Relaxed structures: P-3m1 SiTe2(0001) on P63/mmc BaNiO3(10-10)

9 cells of SiTe2(0001) on 4 of BaNiO3(10-10), with [2-1-10] along [1-216]; the film is strained by −1.1% and −3.1% in the plane and +2.3% along its normal. The learned potential PET-MAD placed the film on the substrate, for up to three pairs of terminations. DFT then relaxed up to 6 Å on each side of the interface, with the rest of the substrate held and the rest of the film rigid, and the same atoms of each slab alone.

The interface (40 Ba, 40 Ni, 120 O, 18 Si and 36 Te atoms), relaxed in r2SCAN+rVV10:
254
Lattice="9.5271 5.6156 0 -9.5271 5.6156 0 0 0 50.4" pbc="T T F"
O -5.953 5.616 7.344
O -1.189 5.616 7.344
O 3.574 5.616 7.344
O 8.338 5.616 7.344
Ba -1.194 2.812 7.353
Ba 3.57 2.812 7.353
Ba -1.194 8.428 7.353
Ba 3.57 8.428 7.353
O 1.194 1.274 8.074
O -3.57 4.341 8.075
O 1.194 4.341 8.075
O 5.957 4.341 8.075
O -3.569 6.89 8.074
O 1.194 6.89 8.074
O 5.958 6.89 8.074
O 1.194 9.957 8.075
Ni -9.518 5.617 8.755
Ni -7.149 5.617 8.756
Ni -4.754 5.617 8.755
Ni -2.386 5.617 8.756
Ni 0.009 5.617 8.755
Ni 2.378 5.617 8.756
Ni 4.773 5.617 8.755
Ni 7.141 5.617 8.756
O -1.187 1.259 9.487
O -5.951 4.358 9.486
O -1.188 4.358 9.486
O 3.576 4.358 9.486
O -5.951 6.875 9.487
O -1.187 6.875 9.487
O 3.576 6.875 9.487
O -1.187 9.973 9.486
O -8.332 5.618 10.224
O -3.568 5.618 10.224
O 1.195 5.618 10.224
O 5.959 5.618 10.224
Ba -3.576 2.808 10.464
Ba 1.188 2.808 10.464
Ba -3.576 8.423 10.464
Ba 1.188 8.423 10.464
Ba -5.954 5.616 12.06
Ba -1.191 5.616 12.06
Ba 3.573 5.616 12.06
Ba 8.336 5.616 12.06
O -1.191 2.808 12.239
O 3.573 2.808 12.239
O -1.191 8.423 12.239
O 3.573 8.423 12.239
O 1.191 1.559 12.96
O -3.573 4.057 12.96
O 1.191 4.057 12.96
O 5.954 4.057 12.96
O -3.573 7.175 12.96
O 1.191 7.175 12.96
O 5.954 7.175 12.96
O 1.191 9.672 12.96
Ni -4.764 2.808 13.681
Ni -2.382 2.808 13.681
Ni 0 2.808 13.681
Ni 2.382 2.808 13.681
Ni 4.764 2.808 13.681
Ni -2.382 8.423 13.681
Ni 0 8.423 13.681
Ni 2.382 8.423 13.681
O -1.191 1.559 14.402
O -5.954 4.057 14.402
O -1.191 4.057 14.402
O 3.573 4.057 14.402
O -5.954 7.174 14.402
O -1.191 7.174 14.402
O 3.573 7.174 14.402
O -1.191 9.672 14.402
O -3.573 2.808 15.123
O 1.191 2.808 15.123
O -3.573 8.423 15.123
O 1.191 8.423 15.123
Ba -8.336 5.616 15.302
Ba -3.573 5.616 15.302
Ba 1.191 5.616 15.302
Ba 5.954 5.616 15.302
Ba -1.191 2.808 16.923
Ba 3.573 2.808 16.923
Ba -1.191 8.423 16.923
Ba 3.573 8.423 16.923
O -5.954 5.616 17.102
O -1.191 5.616 17.102
O 3.573 5.616 17.102
O 8.336 5.616 17.102
O 1.191 1.249 17.823
O -3.573 4.367 17.823
O 1.191 4.367 17.823
O 5.954 4.367 17.823
O -3.573 6.864 17.823
O 1.191 6.864 17.823
O 5.954 6.864 17.823
O 1.191 9.982 17.823
Ni 0 0 18.544
Ni -7.145 5.616 18.544
Ni -4.763 5.616 18.544
Ni -2.382 5.616 18.544
Ni 0 5.616 18.544
Ni 2.382 5.616 18.544
Ni 4.763 5.616 18.544
Ni 7.145 5.616 18.544
O -1.191 1.249 19.266
O -5.954 4.367 19.266
O -1.191 4.367 19.266
O 3.573 4.367 19.266
O -5.954 6.864 19.266
O -1.191 6.864 19.266
O 3.573 6.864 19.266
O -1.191 9.982 19.266
O -8.336 5.616 19.987
O -3.573 5.616 19.987
O 1.191 5.616 19.987
O 5.954 5.616 19.987
Ba -3.573 2.808 20.166
Ba 1.191 2.808 20.166
Ba -3.573 8.423 20.166
Ba 1.191 8.423 20.166
Ba -5.954 5.616 21.787
Ba -1.191 5.616 21.787
Ba 3.573 5.616 21.787
Ba 8.336 5.616 21.787
O -1.191 2.808 21.966
O 3.573 2.808 21.966
O -1.191 8.423 21.966
O 3.573 8.423 21.966
O 1.191 1.559 22.687
O -3.573 4.057 22.687
O 1.191 4.057 22.687
O 5.954 4.057 22.687
O -3.573 7.175 22.687
O 1.191 7.175 22.687
O 5.954 7.175 22.687
O 1.191 9.672 22.687
Ni -4.764 2.808 23.408
Ni -2.382 2.808 23.408
Ni 0 2.808 23.408
Ni 2.382 2.808 23.408
Ni 4.764 2.808 23.408
Ni -2.382 8.423 23.408
Ni 0 8.423 23.408
Ni 2.382 8.423 23.408
O -1.191 1.559 24.129
O -5.954 4.057 24.129
O -1.191 4.057 24.129
O 3.573 4.057 24.129
O -5.954 7.174 24.129
O -1.191 7.174 24.129
O 3.573 7.174 24.129
O -1.191 9.672 24.129
O -3.573 2.808 24.85
O 1.191 2.808 24.85
O -3.573 8.423 24.85
O 1.191 8.423 24.85
Ba -8.332 5.614 25.057
Ba -3.566 5.614 25.055
Ba 1.189 5.617 25.063
Ba 5.965 5.618 25.063
Ba -1.183 2.808 26.645
Ba 3.579 2.812 26.619
Ba -1.184 8.424 26.643
Ba 3.578 8.42 26.632
O -5.943 5.612 26.838
O -1.171 5.616 26.857
O 3.586 5.62 26.859
O 8.345 5.617 26.859
O 1.203 1.247 27.572
O -3.558 4.362 27.578
O 1.207 4.369 27.586
O 5.966 4.37 27.584
O -3.558 6.862 27.567
O 1.206 6.871 27.595
O 5.966 6.871 27.595
O 1.202 9.978 27.58
Ni -9.521 5.615 28.315
Ni -7.126 5.613 28.301
Ni -4.756 5.614 28.298
Ni -2.362 5.615 28.312
Ni 0.007 5.617 28.323
Ni 2.401 5.619 28.322
Ni 4.771 5.619 28.321
Ni 7.165 5.617 28.324
O -1.175 1.261 29.008
O 3.587 4.349 29.006
O -5.941 4.353 28.99
O -1.18 4.356 29.006
O -5.941 6.881 28.982
O -1.181 6.878 29.005
O 3.586 6.88 29.013
O -1.175 9.97 29.006
Ba -3.588 2.82 29.744
Ba 1.264 2.799 29.716
O -8.313 5.617 29.709
O -3.569 5.617 29.705
O 1.206 5.615 29.724
O 5.965 5.615 29.724
Ba -3.622 8.414 29.711
Ba 1.214 8.434 29.744
Te 3.537 5.226 33.047
Te -5.985 7.128 33.042
Te 3.541 8.963 33.047
Te -2.795 5.233 33.077
Te 0.35 7.083 33.119
Te 6.75 7.09 33.122
Te 0.361 10.853 33.082
Te 0.337 3.378 33.151
Te -2.762 8.991 33.157
Si 1.438 1.495 34.708
Si 4.602 3.371 34.688
Si -4.917 5.236 34.653
Si 1.462 5.234 34.729
Si 4.607 7.094 34.676
Si 1.42 8.973 34.703
Si -1.772 3.37 34.755
Si 7.828 5.24 34.772
Si -1.74 7.092 34.759
Te -3.891 3.369 36.325
Te 2.518 3.36 36.334
Te -7.017 5.233 36.292
Te 5.671 5.24 36.327
Te -3.876 7.091 36.318
Te 2.517 7.109 36.322
Te -0.662 1.504 36.36
Te -0.665 5.23 36.353
Te -0.664 8.968 36.368
Te 0.399 3.368 39.902
Te -2.777 5.24 39.902
Te 3.575 5.24 39.902
Te -5.953 7.112 39.902
Te 0.399 7.112 39.902
Te 6.75 7.112 39.902
Te -2.777 8.984 39.902
Te 3.575 8.984 39.902
Te 0.399 10.856 39.902
Si 1.447 1.507 41.555
Si -1.728 3.378 41.555
Si 4.623 3.378 41.555
Si -4.904 5.25 41.555
Si 1.448 5.25 41.555
Si 7.799 5.25 41.555
Si -1.728 7.122 41.555
Si 4.623 7.122 41.555
Si 1.447 8.994 41.555
Te -0.68 1.5 43.193
Te -3.855 3.372 43.193
Te 2.496 3.372 43.193
Te -7.031 5.244 43.193
Te -0.68 5.244 43.193
Te 5.672 5.244 43.193
Te -3.855 7.115 43.193
Te 2.496 7.115 43.193
Te -0.68 8.987 43.193

The strained slab of P-3m1 SiTe2(0001) alone (18 Si and 36 Te atoms), relaxed in r2SCAN+rVV10:
54
Lattice="9.5271 5.6156 0 -9.5271 5.6156 0 0 0 23.04" pbc="T T F"
Te 0.364 3.365 6.447
Te -2.812 5.237 6.447
Te 3.54 5.237 6.446
Te -5.987 7.109 6.446
Te 0.365 7.109 6.447
Te 6.716 7.108 6.446
Te -2.812 8.98 6.446
Te 3.539 8.98 6.447
Te 0.364 10.852 6.447
Si 1.433 1.493 8.063
Si -1.744 3.365 8.063
Si 4.608 3.366 8.063
Si -4.919 5.236 8.063
Si 1.433 5.237 8.063
Si 7.783 5.236 8.063
Si -1.743 7.109 8.063
Si 4.608 7.108 8.063
Si 1.432 8.981 8.063
Te -0.678 1.493 9.685
Te -3.854 3.365 9.687
Te 2.498 3.365 9.687
Te -7.03 5.236 9.686
Te -0.678 5.237 9.685
Te 5.673 5.237 9.687
Te -3.854 7.108 9.685
Te 2.498 7.109 9.685
Te -0.678 8.98 9.686
Te 0.361 3.369 13.213
Te -2.815 5.241 13.213
Te 3.537 5.241 13.213
Te -5.99 7.113 13.213
Te 0.361 7.113 13.213
Te 6.712 7.113 13.213
Te -2.815 8.985 13.213
Te 3.537 8.985 13.213
Te 0.361 10.857 13.213
Si 1.41 1.508 14.867
Si -1.766 3.379 14.867
Si 4.585 3.38 14.867
Si -4.942 5.251 14.867
Si 1.41 5.251 14.867
Si 7.761 5.251 14.867
Si -1.766 7.123 14.867
Si 4.585 7.123 14.867
Si 1.41 8.995 14.867
Te -0.718 1.501 16.504
Te -3.893 3.373 16.504
Te 2.458 3.373 16.504
Te -7.069 5.245 16.504
Te -0.718 5.245 16.504
Te 5.634 5.245 16.504
Te -3.893 7.117 16.504
Te 2.458 7.117 16.504
Te -0.717 8.988 16.504
